Relaxed point defects in Ba2SnS4 (P21/c)

Each is one defect in a periodic cell, named by the atoms that it adds and removes. Nearby atoms may have rearranged, and its site needn't be the most stable one. Unless it was free, the lattice is the bulk crystal's, which may come from another functional.

S in place of one Ba atom (Ba15S33Sn8, charge +2), loosely relaxed in r2SCAN+rVV10:
56
Lattice="4.641 0 -11.0636 8.542 -8.4895 0.0246 -8.542 -8.4895 -0.0246" pbc="T T T"
Sn 2.039 -5.811 -11.015
Sn 7.122 -2.588 -10.877
S 4.282 -16.461 -10.418
S 3.602 -7.513 -10.43
S 6.254 -12.841 -9.924
S 0.544 -10.186 -9.935
S 9.12 -10.053 -9.936
S 6.198 -4.404 -9.702
Ba 3.725 -10.947 -9.46
Ba 7.372 -7.42 -9.366
Ba -0.931 -7.375 -9.175
Ba 3.496 -2.629 -9.229
S 1.382 -5.083 -8.823
S 1.913 -14.221 -8.716
S -2.675 -9.59 -7.906
S 5.735 -9.316 -7.74
Ba 7.88 -11.776 -7.404
S 2.548 -15.658 -7.348
Ba -0.322 -11.678 -7.185
Ba 3.373 -6.788 -7.175
S 9.382 -8.231 -6.835
S 0.793 -8.571 -6.657
S -2.109 -5.957 -6.706
S 6.425 -5.808 -6.575
S 3.194 -11.597 -6.278
S 3.345 -3.244 -6.094
Sn -3.573 -10.007 -5.741
Sn 4.856 -10.046 -5.643
Sn -0.304 -6.828 -5.412
Sn 8.198 -6.642 -5.244
S 1.178 -13.423 -4.777
S 1.326 -5.175 -4.844
S 6.651 -11.202 -4.53
S -1.842 -11.055 -4.403
S -4.766 -8.414 -4.415
S 3.95 -8.28 -4.305
Ba 4.812 -13.904 -4.106
Ba 1.209 -1.791 -4.147
Ba 1.228 -10.039 -3.817
Ba 4.951 -5.145 -3.726
S -1.049 -7.565 -3.271
S 7.727 -7.749 -3.207
S 3.309 -11.837 -2.282
S 2.959 -3.164 -2.06
Ba 5.659 -9.732 -1.925
Ba -2.981 -9.485 -1.866
Ba 1.224 -14.304 -1.745
Ba 0.954 -5.909 -1.645
S -1.548 -12.766 -1.146
S 4.275 -6.946 -1.068
S -4.44 -6.822 -1.117
S -1.514 -4.043 -1.13
S 0.749 -0.754 -0.672
S 1.088 -9.381 -0.586
Sn 2.679 -11.082 -0.103
Sn 6.292 -6.267 -0.056

S in place of one Ba atom (Ba15S33Sn8, charge +4), relaxed in r2SCAN+rVV10:
56
Lattice="4.641 0 -11.0636 8.542 -8.4895 0.0246 -8.542 -8.4895 -0.0246" pbc="T T T"
Sn -1.371 -10.955 -11.03
Sn 10.668 -6.035 -11.042
Sn 2.078 -5.766 -10.884
S 4.087 -16.501 -10.568
S 3.784 -7.325 -10.383
S 8.984 -10.091 -9.986
S 6.27 -12.974 -9.872
S 0.544 -10.089 -9.905
S 6.186 -4.268 -9.853
Ba 3.523 -11.506 -9.436
Ba 7.289 -7.516 -9.36
Ba -1 -7.383 -9.18
Ba 3.405 -2.572 -9.169
S 1.747 -14.143 -8.808
S 1.283 -5.074 -8.733
S -2.675 -9.652 -7.914
S 5.117 -9.565 -7.68
Ba -0.349 -11.741 -7.367
Ba 7.782 -11.612 -7.401
Ba 3.338 -6.775 -7.166
S 9.344 -8.644 -6.921
S 6.548 -5.846 -6.693
S 0.734 -8.609 -6.642
S 4.22 -15.413 -6.454
S -2.423 -5.982 -6.502
S 2.797 -11.99 -6.111
S 3.367 -3.343 -5.944
Sn -3.447 -10.224 -5.774
Sn 8.477 -6.833 -5.718
Sn 4.649 -10.122 -5.437
Sn -0.346 -6.954 -5.36
S 0.904 -4.974 -5.084
S 1.533 -13.235 -4.95
S -4.443 -8.111 -4.814
S 6.563 -11.102 -4.454
S -1.73 -11.075 -4.369
S 3.783 -8.307 -4.206
Ba 1.129 -1.647 -4.17
Ba 1.149 -10.03 -3.67
Ba 5.216 -5.213 -3.746
S 7.902 -7.392 -3.484
Ba -3.285 -5.295 -3.538
S -0.926 -7.549 -3.148
S 3.3 -11.8 -2.285
S 3.149 -2.922 -2.198
Ba 5.731 -9.545 -1.799
Ba 1.3 -14.331 -1.669
Ba 1.04 -5.643 -1.667
Ba -2.624 -9.576 -1.586
S -1.49 -12.795 -1.274
S 4.14 -6.867 -1.145
S -1.599 -3.966 -1.102
S -4.319 -6.925 -1.031
S 0.77 -0.62 -0.782
S 0.825 -9.599 -0.467
Sn 2.569 -11.163 -0.104

S in place of one Ba atom (Ba15S33Sn8, charge -2), loosely relaxed in r2SCAN+rVV10:
56
Lattice="4.641 0 -11.0636 8.542 -8.4895 0.0246 -8.542 -8.4895 -0.0246" pbc="T T T"
Sn 2.083 -14.344 -10.943
Sn 1.754 -5.945 -10.759
S 3.586 -16.147 -10.532
S 3.549 -7.433 -10.296
S 9.044 -10.037 -9.958
S 0.733 -9.977 -9.931
S 6.2 -12.743 -9.779
S 6.364 -4.22 -9.785
Ba 3.655 -10.905 -9.379
Ba 3.539 -2.621 -9.348
Ba 7.553 -7.326 -9.213
S 1.513 -13.605 -8.749
S 1.397 -4.913 -8.649
S -2.791 -9.361 -7.84
S 5.588 -9.16 -7.714
Ba 3.53 -15.518 -7.295
Ba 7.828 -11.641 -7.323
Ba -0.276 -11.481 -7.304
Ba 3.381 -6.644 -7.1
S 9.334 -8.726 -6.769
S 0.814 -8.457 -6.575
S -2.292 -5.78 -6.573
S 6.714 -5.784 -6.536
S 3.077 -11.404 -6.166
S 3.634 -3.478 -5.992
Sn -3.403 -10.156 -5.69
Sn 4.82 -9.909 -5.582
Sn -0.412 -6.743 -5.488
Sn 8.497 -6.929 -5.389
S 1.696 -13.924 -4.868
S 1.075 -4.948 -4.926
S 6.565 -11.056 -4.431
S -1.561 -11.05 -4.392
S -4.526 -8.479 -4.397
S 3.96 -8.105 -4.244
Ba 1.361 -1.77 -4.003
Ba 1.293 -9.81 -3.743
Ba -3.558 -5.337 -3.68
Ba 5.434 -5.268 -3.645
S 7.74 -7.64 -3.236
S -0.947 -7.45 -3.236
S 3.113 -11.81 -2.227
S 3.437 -3.359 -2.22
Ba -2.751 -9.484 -1.819
Ba 5.651 -9.504 -1.791
Ba 0.891 -5.518 -1.615
Ba 1.123 -14.476 -1.396
S 0.007 -2.192 -1.194
S -1.484 -12.593 -1.133
S -4.522 -6.998 -1.061
S -1.974 -4.228 -1.118
S 4.094 -6.74 -1.042
S -7.017 -9.259 -0.855
S 1.032 -9.254 -0.532
Sn 2.546 -11.026 -0.05
Sn -5.607 -11.097 -0.035

S in place of one Ba atom (Ba15S33Sn8, charge +3, atomic moments summing to 0.7 μB), loosely relaxed in r2SCAN+rVV10:
56
Lattice="4.641 0 -11.0636 8.542 -8.4895 0.0246 -8.542 -8.4895 -0.0246" pbc="T T T"
Sn -1.32 -10.993 -10.987
Sn 10.694 -6.068 -11.026
Sn 2.057 -5.731 -10.952
S 4.111 -16.505 -10.524
S 3.756 -7.3 -10.443
S 8.985 -10.098 -10.015
S 6.266 -12.985 -9.883
S 0.6 -10.135 -9.867
S 6.209 -4.311 -9.843
Ba 3.583 -11.479 -9.318
Ba 7.407 -7.475 -9.267
Ba -1 -7.41 -9.213
Ba 3.428 -2.567 -9.198
S 1.805 -14.183 -8.776
S 1.284 -5.058 -8.783
S -2.614 -9.712 -7.915
S 5.285 -9.393 -7.811
Ba 7.791 -11.588 -7.419
Ba -0.264 -11.823 -7.278
Ba 3.365 -6.732 -7.214
S 9.268 -8.698 -6.801
S 0.735 -8.569 -6.683
S -2.406 -5.985 -6.569
S 6.488 -5.87 -6.624
S 4.23 -15.412 -6.499
S 2.957 -11.696 -6.089
S 3.372 -3.319 -5.947
Sn -3.425 -10.219 -5.776
Sn 4.678 -10.017 -5.597
Sn 8.362 -6.909 -5.547
Sn -0.337 -6.925 -5.389
S 0.935 -4.961 -5.096
S -4.437 -8.108 -4.857
S 1.29 -13.56 -4.848
S 6.533 -11.062 -4.521
S -1.729 -11.05 -4.334
S 3.814 -8.213 -4.293
Ba 1.072 -1.713 -4.093
Ba 1.204 -10.022 -3.758
Ba -3.382 -5.253 -3.651
Ba 5.208 -5.21 -3.703
S 7.702 -7.568 -3.339
S -0.961 -7.519 -3.196
S 3.231 -11.827 -2.284
S 3.182 -2.92 -2.164
Ba 5.615 -9.556 -1.866
Ba 1.222 -14.378 -1.702
Ba 1.022 -5.702 -1.643
Ba -2.545 -9.547 -1.544
S -1.499 -12.779 -1.205
S -1.601 -3.939 -1.17
S -4.335 -6.917 -1.079
S 4.126 -6.846 -1.103
S 0.839 -0.642 -0.699
S 0.815 -9.573 -0.527
Sn 2.53 -11.155 -0.106

S in place of one Sn atom (Ba16S33Sn7, charge +2), loosely relaxed in r2SCAN+rVV10:
56
Lattice="4.641 0 -11.0636 8.542 -8.4895 0.0246 -8.542 -8.4895 -0.0246" pbc="T T T"
Sn 2.139 -5.912 -11.029
Sn 1.99 -14.301 -10.928
S 3.549 -16.041 -10.455
S 3.771 -7.628 -10.541
S 8.719 -10.273 -10.135
S 6.4 -12.595 -10.029
S 0.537 -10.131 -10.034
S 6.201 -4.373 -9.906
Ba 3.617 -2.611 -9.439
Ba 3.475 -11.042 -9.269
Ba -0.945 -7.472 -9.283
Ba 7.403 -7.368 -9.231
S 1.434 -5.136 -8.88
S 1.385 -13.572 -8.739
S -2.951 -9.342 -7.852
S 5.572 -9.373 -7.733
Ba -0.617 -11.651 -7.411
Ba 3.377 -15.371 -7.191
Ba 8.069 -11.697 -7.239
Ba 3.398 -6.783 -7.12
S 9.284 -8.672 -6.826
S 0.76 -8.643 -6.758
S -2.133 -5.856 -6.724
S 6.459 -5.874 -6.599
S 3.362 -3.295 -6.192
S 3.357 -11.767 -5.861
Sn -3.61 -10.092 -5.676
Sn 4.955 -10.039 -5.538
Sn -0.32 -6.898 -5.497
Sn 8.302 -6.922 -5.478
S 1.245 -5.176 -5.034
S 1.357 -13.77 -4.881
S -1.778 -11.104 -4.485
S 6.77 -11.095 -4.367
S -4.63 -8.344 -4.388
S 3.89 -8.318 -4.23
Ba 1.233 -10.17 -3.943
Ba 1.291 -1.658 -3.919
Ba -3.39 -5.292 -3.774
Ba 5.288 -5.323 -3.656
S 7.605 -7.682 -3.325
S -0.919 -7.635 -3.299
S 3.294 -3.383 -2.302
S 3.117 -11.757 -1.887
Ba -2.911 -9.575 -1.899
Ba 5.753 -9.485 -1.765
Ba 1.102 -5.797 -1.794
Ba 1.011 -14.555 -1.654
S -1.587 -4.117 -1.264
S -1.52 -12.589 -1.124
S -4.393 -6.838 -1.126
S 4.082 -6.85 -1.03
S 1.022 -0.949 -0.651
S 1.104 -9.641 -0.316
S 2.523 -11.087 -0.077
Sn 2.605 -2.639 -0.139

S in place of one Sn atom (Ba16S33Sn7, charge +1, atomic moments summing to 0.6 μB), loosely relaxed in r2SCAN+rVV10:
56
Lattice="4.641 0 -11.0636 8.542 -8.4895 0.0246 -8.542 -8.4895 -0.0246" pbc="T T T"
Sn 2.15 -5.916 -11.027
Sn 1.993 -14.306 -10.944
S 3.539 -16.044 -10.458
S 3.793 -7.609 -10.546
S 8.885 -10.182 -10.04
S 0.543 -10.119 -10.018
S 6.276 -12.747 -9.906
S 6.199 -4.353 -9.895
Ba 3.572 -2.564 -9.451
Ba 3.535 -11.066 -9.317
Ba -0.967 -7.422 -9.275
Ba 7.452 -7.397 -9.228
S 1.441 -5.137 -8.88
S 1.365 -13.572 -8.762
S -2.957 -9.329 -7.862
S 5.563 -9.333 -7.746
Ba -0.608 -11.64 -7.41
Ba 8.022 -11.693 -7.308
Ba 3.377 -15.344 -7.202
Ba 3.405 -6.775 -7.147
S 9.282 -8.661 -6.764
S 0.751 -8.624 -6.753
S -2.132 -5.879 -6.662
S 6.468 -5.868 -6.595
S 3.363 -3.299 -6.19
S 3.341 -11.756 -5.99
Sn -3.614 -10.089 -5.691
Sn 4.931 -10.043 -5.57
Sn -0.313 -6.902 -5.45
Sn 8.289 -6.914 -5.429
S 1.244 -5.167 -5.008
S 1.359 -13.764 -4.868
S -1.787 -11.096 -4.488
S 6.742 -11.091 -4.395
S -4.636 -8.354 -4.388
S 3.867 -8.314 -4.27
Ba 1.241 -10.19 -3.94
Ba 1.261 -1.67 -3.902
Ba -3.427 -5.272 -3.753
Ba 5.258 -5.317 -3.68
S -0.898 -7.661 -3.256
S 7.591 -7.663 -3.271
S 3.288 -3.375 -2.293
S 3.151 -11.809 -2.074
Ba -2.917 -9.578 -1.885
Ba 5.647 -9.517 -1.786
Ba 1.095 -5.791 -1.769
Ba 1.038 -14.484 -1.625
S -1.581 -4.113 -1.265
S -1.554 -12.593 -1.167
S -4.379 -6.858 -1.116
S 4.072 -6.827 -1.053
S 1.036 -0.927 -0.648
S 1.221 -9.731 -0.329
S 2.619 -11.194 -0.057
Sn 2.608 -2.62 -0.124

Ba in place of one Sn atom (Ba17S32Sn7, charge -2), loosely relaxed in r2SCAN+rVV10:
56
Lattice="4.641 0 -11.0636 8.542 -8.4895 0.0246 -8.542 -8.4895 -0.0246" pbc="T T T"
Sn 2.131 -14.205 -11.063
Sn 2.082 -5.963 -11.038
S 11.96 -7.669 -10.772
Ba 7.167 -11.447 -10.595
S 3.604 -7.73 -10.518
S 0.518 -10.172 -9.989
S 6.25 -4.431 -9.889
S 5.364 -13.593 -9.58
S 9.457 -9.975 -9.551
Ba 3.672 -2.517 -9.552
Ba 3.434 -11.185 -9.256
Ba 7.693 -7.463 -9.295
Ba -1.032 -7.425 -9.238
S 1.315 -5.186 -8.906
S 1.376 -13.584 -8.848
S 5.778 -9.578 -7.928
S -2.98 -9.311 -7.819
Ba 3.609 -15.184 -7.458
Ba -0.653 -11.71 -7.347
Ba 3.363 -7.025 -7.34
Ba 0.06 -3.11 -7.013
S 0.74 -8.802 -6.766
S 6.263 -5.913 -6.73
S 9.297 -8.417 -6.551
S -1.819 -5.787 -6.588
S 3.51 -11.964 -6.131
S 3.159 -3.097 -6.092
Sn 5.091 -10.239 -5.714
Sn -3.742 -9.939 -5.648
Sn -0.158 -7.017 -5.417
Sn 8.081 -6.76 -5.374
S 0.936 -13.412 -4.897
S 1.61 -5.501 -4.914
S 3.947 -8.465 -4.578
S -1.953 -11.043 -4.517
S -4.684 -8.137 -4.395
S 6.871 -11.062 -4.329
Ba 1.332 -10.244 -3.796
Ba 4.998 -5.253 -3.843
Ba -3.318 -5.265 -3.743
Ba 1.182 -1.304 -3.659
S -0.991 -7.678 -3.292
S 7.382 -7.529 -3.215
S 3.208 -3.238 -2.362
S 3.192 -12.078 -2.33
Ba -2.939 -9.548 -1.855
Ba 0.98 -14.379 -1.658
Ba 5.139 -9.466 -1.712
Ba 1.059 -6.027 -1.661
S -1.521 -12.389 -1.263
S -1.575 -4.172 -1.217
S -4.465 -6.899 -1.08
S 4.119 -6.534 -1.131
S 1.875 -8.93 -0.985
S 1.095 -0.897 -0.481
Sn 2.62 -2.691 -0.118

Ba in place of one Sn atom (Ba17S32Sn7, charge -1, atomic moments summing to 0.6 μB), relaxed in r2SCAN+rVV10:
56
Lattice="4.641 0 -11.0636 8.542 -8.4895 0.0246 -8.542 -8.4895 -0.0246" pbc="T T T"
Sn 2.051 -5.989 -11.041
S 3.749 -15.738 -10.584
Ba 7.2 -11.437 -10.585
S 3.576 -7.75 -10.506
S 0.441 -10.168 -10.006
S 6.249 -4.501 -9.888
S 9.556 -9.916 -9.656
S 5.285 -13.658 -9.617
Ba 3.66 -2.683 -9.445
Ba 7.714 -7.477 -9.31
Ba 3.353 -11.071 -9.229
Ba -1.074 -7.469 -9.246
S 1.353 -13.527 -8.851
S 1.244 -5.181 -8.928
S 5.86 -9.675 -7.967
S -3.069 -9.27 -7.82
Ba 3.5 -15.112 -7.277
Ba -0.702 -11.709 -7.349
Ba 3.33 -6.978 -7.332
Ba 0.089 -3.094 -6.989
S 0.722 -8.793 -6.782
S 6.269 -5.965 -6.729
S 9.307 -8.453 -6.555
S -1.847 -5.767 -6.61
S 3.492 -11.93 -6.131
S 3.19 -3.155 -6.088
Sn 5.116 -10.245 -5.738
Sn -3.751 -9.953 -5.646
Sn -0.188 -7.007 -5.435
Sn 8.085 -6.801 -5.374
S 1 -13.467 -5.006
S 1.584 -5.502 -4.926
S 3.984 -8.458 -4.609
S -1.957 -11.046 -4.506
S -4.702 -8.174 -4.354
S 6.878 -11.067 -4.331
Ba 5.006 -5.271 -3.851
Ba 1.331 -10.216 -3.811
Ba -3.291 -5.268 -3.739
Ba 1.171 -1.353 -3.656
S -0.985 -7.68 -3.297
S 7.411 -7.529 -3.187
S 3.201 -12.06 -2.335
S 3.192 -3.284 -2.327
Ba -2.976 -9.532 -1.86
Ba 1.047 -14.302 -1.812
Ba 5.174 -9.57 -1.766
Ba 1.097 -6.054 -1.673
S -1.457 -12.281 -1.238
S -1.556 -4.224 -1.208
S -4.513 -6.889 -1.087
S 4.234 -6.623 -1.113
S 1.904 -8.947 -0.985
S 0.941 -0.989 -0.488
Sn 2.542 -2.709 -0.108
Sn -2.518 -14.062 -0.007

Sn in place of one S atom (Ba16S31Sn9, charge -2), loosely relaxed in r2SCAN+rVV10:
56
Lattice="4.641 0 -11.0636 8.542 -8.4895 0.0246 -8.542 -8.4895 -0.0246" pbc="T T T"
Sn 2.02 -5.83 -10.985
Sn 2.142 -14.267 -10.896
S 3.635 -7.526 -10.536
S 3.807 -15.89 -10.44
S 0.549 -10.103 -10.018
S 6.253 -4.443 -9.852
S 6.127 -12.836 -9.775
S 9.251 -10.069 -9.786
Ba 3.799 -10.821 -9.65
Ba 3.588 -2.588 -9.431
Ba -1.139 -7.36 -9.299
Ba 7.573 -7.535 -9.245
S 1.326 -5.108 -8.82
S 1.385 -13.599 -8.749
S -2.931 -9.388 -7.81
S 5.504 -9.219 -7.698
Ba -0.523 -11.595 -7.385
Ba 7.798 -11.627 -7.356
Ba 3.358 -15.482 -7.206
Ba 3.441 -6.732 -7.162
S 0.726 -8.497 -6.777
S 9.218 -8.839 -6.701
S -2.227 -5.88 -6.666
S 6.581 -5.885 -6.568
S 3.542 -3.483 -6.147
Sn 2.744 -12.172 -5.851
Sn -3.519 -10.213 -5.639
Sn 4.644 -10.091 -5.554
Sn -0.363 -6.789 -5.502
Sn 8.184 -7.164 -5.336
S 1.14 -5.059 -4.922
S 1.562 -14.399 -4.771
S -1.639 -11.083 -4.418
S 6.694 -10.954 -4.422
S -4.627 -8.514 -4.392
S 3.861 -8.019 -4.288
Ba 1.197 -9.666 -3.795
Ba -3.269 -5.272 -3.765
Ba 1.173 -1.761 -3.831
Ba 5.316 -5.304 -3.668
S -1.028 -7.515 -3.283
S 3.004 -11.91 -3.224
S 7.539 -7.649 -3.067
S 3.281 -3.426 -2.265
Ba 5.398 -9.571 -1.86
Ba -2.948 -9.512 -1.876
Ba 1.064 -14.24 -1.667
Ba 1.12 -5.98 -1.629
S -1.583 -12.5 -1.213
S -1.585 -4.083 -1.209
S -4.472 -6.784 -1.133
S 4.215 -6.763 -0.994
S 1.411 -9.452 -0.597
S 1.038 -1.023 -0.604
Sn 2.984 -11.421 -0.201
Sn 2.63 -2.69 -0.082

Sn in place of one S atom (Ba16S31Sn9, charge -1, atomic moments summing to 0.5 μB), loosely relaxed in r2SCAN+rVV10:
56
Lattice="4.641 0 -11.0636 8.542 -8.4895 0.0246 -8.542 -8.4895 -0.0246" pbc="T T T"
Sn 2.003 -5.853 -10.971
Sn 2.14 -14.209 -10.905
S 3.763 -15.899 -10.516
S 3.644 -7.519 -10.52
S 0.532 -10.076 -10.043
S 6.285 -4.447 -9.86
S 6.14 -12.813 -9.793
S 9.281 -10.07 -9.771
Ba 3.82 -10.778 -9.73
Ba 3.593 -2.673 -9.418
Ba -1.147 -7.349 -9.297
Ba 7.58 -7.541 -9.243
S 1.319 -5.146 -8.797
S 1.534 -13.481 -8.717
S -2.96 -9.403 -7.847
S 5.499 -9.267 -7.675
Ba -0.588 -11.566 -7.457
Ba 7.824 -11.644 -7.379
Ba 3.378 -15.587 -7.301
Ba 3.427 -6.77 -7.144
S 9.242 -8.847 -6.742
S 0.661 -8.495 -6.718
S -2.281 -5.86 -6.656
S 6.65 -5.874 -6.571
S 3.578 -3.536 -6.158
Sn 2.461 -12.047 -5.688
Sn -3.514 -10.233 -5.657
Sn 4.684 -10.17 -5.548
Sn -0.423 -6.769 -5.459
Sn 8.286 -7.132 -5.388
S 1.157 -5.096 -4.914
S 1.733 -14.431 -4.785
S -1.624 -11.086 -4.441
S 6.69 -11.02 -4.408
S -4.638 -8.535 -4.437
S 3.911 -8.139 -4.296
Ba 1.191 -1.778 -3.862
Ba 1.138 -9.586 -3.668
Ba -3.335 -5.291 -3.715
Ba 5.317 -5.316 -3.688
S -1.085 -7.477 -3.234
S 2.941 -11.871 -3.143
S 7.609 -7.62 -3.145
S 3.28 -3.433 -2.285
Ba -3.014 -9.533 -1.915
Ba 5.525 -9.517 -1.798
Ba 1.059 -14.233 -1.644
Ba 1.096 -5.929 -1.604
S -1.579 -12.477 -1.26
S -1.617 -4.101 -1.197
S -4.493 -6.797 -1.12
S 4.212 -6.735 -0.989
S 0.991 -1.05 -0.641
S 1.454 -9.401 -0.54
Sn 3.02 -11.398 -0.207
Sn 2.619 -2.678 -0.109

Sn in place of one Ba atom (Ba15S32Sn9, charge +2), loosely relaxed in r2SCAN+rVV10:
56
Lattice="4.641 0 -11.0636 8.542 -8.4895 0.0246 -8.542 -8.4895 -0.0246" pbc="T T T"
Sn -1.449 -10.976 -10.891
Sn 2.043 -5.788 -10.922
S 4.117 -16.346 -10.443
S 3.623 -7.488 -10.429
S 9.051 -10.102 -10.032
S 6.214 -12.887 -9.946
S 0.492 -10.057 -9.903
S 6.146 -4.31 -9.7
Ba 3.609 -11.126 -9.455
Ba 7.485 -7.426 -9.3
Ba 3.452 -2.562 -9.214
Ba -1.007 -7.294 -9.12
S 1.659 -13.898 -8.933
S 1.389 -5.044 -8.74
S -2.764 -9.479 -7.865
S 5.567 -9.343 -7.832
Ba 7.859 -11.657 -7.434
Ba -0.387 -11.699 -7.259
Ba 3.375 -6.872 -7.226
S 9.327 -8.506 -6.788
Sn 2.884 -15.159 -6.679
S 0.764 -8.584 -6.667
S -2.051 -5.874 -6.563
S 6.359 -5.835 -6.627
S 3.191 -11.725 -6.22
S 3.343 -3.156 -6.034
Sn 4.828 -10.095 -5.684
Sn -3.571 -9.936 -5.686
Sn 8.061 -6.955 -5.423
Sn -0.208 -6.811 -5.373
S 1.251 -13.791 -5.12
S 1.433 -5.192 -4.764
S 6.694 -11.092 -4.532
S -1.831 -11.032 -4.408
S -4.71 -8.259 -4.354
S 3.92 -8.322 -4.358
Ba 1.207 -1.741 -4.093
Ba 1.217 -10.014 -3.831
Ba 4.911 -5.135 -3.782
Ba -3.27 -5.339 -3.727
S 7.62 -7.668 -3.221
S -0.935 -7.582 -3.22
S 3.229 -11.88 -2.357
S 3.007 -3.09 -2.021
Ba 5.595 -9.659 -1.927
Ba 1.218 -14.359 -1.808
Ba -2.89 -9.48 -1.781
Ba 1.014 -5.875 -1.558
S -1.51 -12.7 -1.333
S 4.2 -6.886 -1.124
S -1.569 -4.037 -1.144
S -4.427 -6.817 -1.035
S 1.004 -9.427 -0.619
S 0.646 -0.668 -0.624
Sn 2.589 -11.128 -0.166
Sn -2.4 -14.516 -0.102
